Relaxed structures: RuGe2

In RuGe2, every Ru atom was replaced by Co, Ni or Pd. Each began in the structure of RuGe2, and the atoms and the lattice relaxed within its symmetry.

RuGe2 (C2/m), relaxed in PBEsol (GPAW):
{"group": "C2/m", "cell": {"a": 8.994, "b": 3.068, "c": 7.615, "beta": 118.92}, "sites": [["Ge", "4i", 0.1023, 0.5, 0.8896], ["Ge", "4i", 0.1461, 0, 0.5368], ["Ru", "4i", 0.152, 0, 0.1989]]}

RuGe2 (C2/m), relaxed in SG4 (VASP):
{"group": "C2/m", "cell": {"a": 8.991, "b": 3.053, "c": 7.605, "beta": 118.94}, "sites": [["Ge", "4i", 0.1023, 0.5, 0.8886], ["Ge", "4i", 0.1452, 0, 0.5356], ["Ru", "4i", 0.152, 0, 0.1987]]}

CoGe2 (C2/m), relaxed in SG4 (VASP):
{"group": "C2/m", "cell": {"a": 8.391, "b": 3.312, "c": 7.004, "beta": 120.39}, "sites": [["Co", "4i", 0.1504, 0, 0.191], ["Ge", "4i", 0.0947, 0.5, 0.8881], ["Ge", "4i", 0.1617, 0, 0.5565]]}

NiGe2 (C2/m), relaxed in r2SCAN (VASP):
{"group": "C2/m", "cell": {"a": 8.303, "b": 3.661, "c": 6.963, "beta": 121.78}, "sites": [["Ge", "4i", 0.0943, 0.5, 0.8951], ["Ge", "4i", 0.1712, 0, 0.5605], ["Ni", "4i", 0.1537, 0, 0.1922]]}

NiGe2 (C2/m), relaxed in SG4 (VASP):
{"group": "C2/m", "cell": {"a": 8.342, "b": 3.622, "c": 6.864, "beta": 121.68}, "sites": [["Ge", "4i", 0.0925, 0.5, 0.8874], ["Ge", "4i", 0.1695, 0, 0.5624], ["Ni", "4i", 0.1508, 0, 0.1895]]}

PdGe2 (C2/m), relaxed in r2SCAN (VASP):
{"group": "C2/m", "cell": {"a": 8.561, "b": 3.869, "c": 7.463, "beta": 121.63}, "sites": [["Ge", "4i", 0.0923, 0.5, 0.8986], ["Ge", "4i", 0.1652, 0, 0.551], ["Pd", "4i", 0.1615, 0, 0.2034]]}

PdGe2 (C2/m), relaxed in PBEsol (GPAW):
{"group": "C2/m", "cell": {"a": 8.596, "b": 3.832, "c": 7.376, "beta": 121.9}, "sites": [["Ge", "4i", 0.0919, 0.5, 0.8928], ["Ge", "4i", 0.164, 0, 0.5526], ["Pd", "4i", 0.1587, 0, 0.201]]}

PdGe2 (C2/m), relaxed in SG4 (VASP):
{"group": "C2/m", "cell": {"a": 8.6, "b": 3.813, "c": 7.353, "beta": 121.94}, "sites": [["Ge", "4i", 0.0916, 0.5, 0.8915], ["Ge", "4i", 0.163, 0, 0.5518], ["Pd", "4i", 0.1582, 0, 0.2002]]}

CoGe2 (C2/m), held on the lattice of RuGe2, relaxed in r2SCAN (VASP):
{"group": "C2/m", "cell": {"a": 9.002, "b": 3.091, "c": 7.683, "beta": 119.04}, "sites": [["Co", "4i", 0.1499, 0, 0.1891], ["Ge", "4i", 0.0964, 0.5, 0.9004], ["Ge", "4i", 0.1609, 0, 0.5614]]}

CoGe2 (C2/m), held on the lattice of RuGe2, relaxed in PBEsol (GPAW):
{"group": "C2/m", "cell": {"a": 8.994, "b": 3.068, "c": 7.615, "beta": 118.91}, "sites": [["Co", "4i", 0.1491, 0, 0.1883], ["Ge", "4i", 0.0958, 0.5, 0.895], ["Ge", "4i", 0.1593, 0, 0.5601]]}

CoGe2 (C2/m), held on the lattice of RuGe2, relaxed in SG4 (VASP):
{"group": "C2/m", "cell": {"a": 8.991, "b": 3.053, "c": 7.605, "beta": 118.94}, "sites": [["Co", "4i", 0.1491, 0, 0.1887], ["Ge", "4i", 0.0958, 0.5, 0.8938], ["Ge", "4i", 0.1585, 0, 0.5589]]}
